Relaxed structures: ZnO/Mg0.375Cd0.125Zn0.5O on ZnO(10−10)

Each layer is strained to the substrate's lattice, and an alloy is one quasirandom cell.

A superlattice of the two layers (Cd4Mg12O64Zn48), relaxed in r2SCAN:
128
Lattice="10.428 0 0 0 6.456 0 0 0 22.7287" pbc="T T T"
O 0.642 1.6 0.864
Zn 3.884 1.592 0.912
Zn 9.083 1.585 0.938
O 0.645 4.839 0.859
Zn 3.885 4.848 0.921
Zn 9.087 4.866 0.926
O 5.858 1.593 0.956
O 5.856 4.857 0.954
Zn 1.273 3.22 1.812
O 3.249 3.219 1.837
O 8.477 3.228 1.843
Zn 1.261 6.447 1.843
Zn 6.492 3.229 1.855
Zn 6.502 6.449 1.895
O 3.235 6.45 1.863
O 8.477 6.451 1.911
O 0.659 0 3.715
Zn 3.883 0.001 3.724
O 5.856 0.002 3.746
O 0.657 3.229 3.689
Zn 3.888 3.227 3.708
O 5.866 3.229 3.721
Zn 9.106 3.232 3.712
Zn 9.113 0.002 3.763
Zn 1.287 1.622 4.65
O 3.261 1.619 4.66
Zn 6.5 1.619 4.655
O 8.479 1.626 4.667
Zn 1.288 4.836 4.651
O 3.261 4.837 4.66
Zn 6.499 4.84 4.655
O 8.477 4.835 4.669
O 0.662 1.617 6.521
Zn 3.891 1.619 6.53
O 5.867 1.614 6.515
Zn 9.114 1.616 6.531
O 0.662 4.854 6.522
Zn 3.891 4.851 6.53
O 5.867 4.856 6.516
Zn 9.113 4.855 6.532
Zn 6.503 3.234 7.425
O 8.479 3.235 7.446
Zn 1.287 0.008 7.481
O 3.264 0.007 7.476
Zn 6.501 0.008 7.455
O 8.48 0.008 7.473
Zn 1.291 3.236 7.457
O 3.263 3.235 7.465
Zn 3.899 0.009 9.345
O 5.878 0.007 9.325
Zn 9.102 0.005 9.344
O 0.658 3.239 9.325
Zn 3.897 3.235 9.334
O 5.866 3.232 9.27
Zn 9.107 3.241 9.298
O 0.656 0.008 9.352
Zn 6.499 1.641 10.234
Zn 6.504 4.826 10.225
Zn 1.284 1.637 10.279
O 3.258 1.625 10.279
O 8.486 1.64 10.265
Zn 1.293 4.838 10.283
O 3.263 4.847 10.28
O 8.489 4.832 10.27
Zn 9.16 1.694 12.117
O 5.82 1.76 12.058
O 5.834 4.709 12.055
Mg 9.162 4.79 12.102
O 0.717 1.635 12.173
Zn 3.862 1.64 12.157
O 0.695 4.841 12.169
Zn 3.876 4.825 12.155
O 8.661 6.455 12.935
Mg 1.344 0.004 13.072
O 3.321 0.002 13.126
Cd 6.481 0.009 13.119
Mg 6.503 3.233 13.105
O 8.487 3.255 13.146
Zn 1.29 3.245 13.167
O 3.266 3.236 13.173
O 0.955 0.001 14.994
Cd 9.187 0.003 15.03
O 0.616 3.224 15.04
Zn 3.931 3.23 15.036
O 5.917 3.209 14.985
Mg 9.063 3.215 15.043
Mg 3.822 6.445 15.044
O 5.791 0.007 15.16
Zn 1.348 1.649 16.012
O 3.32 1.628 16.012
Mg 6.445 1.621 16.027
Zn 1.328 4.806 16.009
O 3.299 4.817 16.01
Zn 6.444 4.824 16.016
O 8.405 1.711 16.083
O 8.425 4.733 16.081
O 5.844 1.506 17.861
O 0.687 1.609 17.875
Zn 3.886 1.599 17.906
Mg 9.144 1.579 17.879
O 0.706 4.84 17.883
Zn 3.86 4.834 17.9
O 5.82 4.946 17.862
Zn 9.135 4.877 17.905
Mg 1.326 3.219 18.819
O 8.688 3.209 18.803
Zn 1.283 0.004 18.863
O 8.482 0.014 18.891
O 3.303 3.215 18.886
O 3.257 6.449 18.894
Mg 6.493 6.452 18.872
Cd 6.506 3.227 18.973
O 0.617 6.441 20.745
O 5.901 6.433 20.749
O 0.984 3.215 20.75
Mg 3.795 3.212 20.804
Zn 3.918 6.45 20.759
Mg 9.066 6.438 20.779
Cd 9.228 3.225 20.901
O 5.763 3.233 21.004
Zn 1.338 1.538 21.748
Zn 1.349 4.889 21.744
O 8.405 1.471 21.836
O 3.303 1.57 21.759
Zn 6.434 1.577 21.801
O 3.318 4.862 21.759
Mg 6.426 4.869 21.822
O 8.377 4.963 21.833
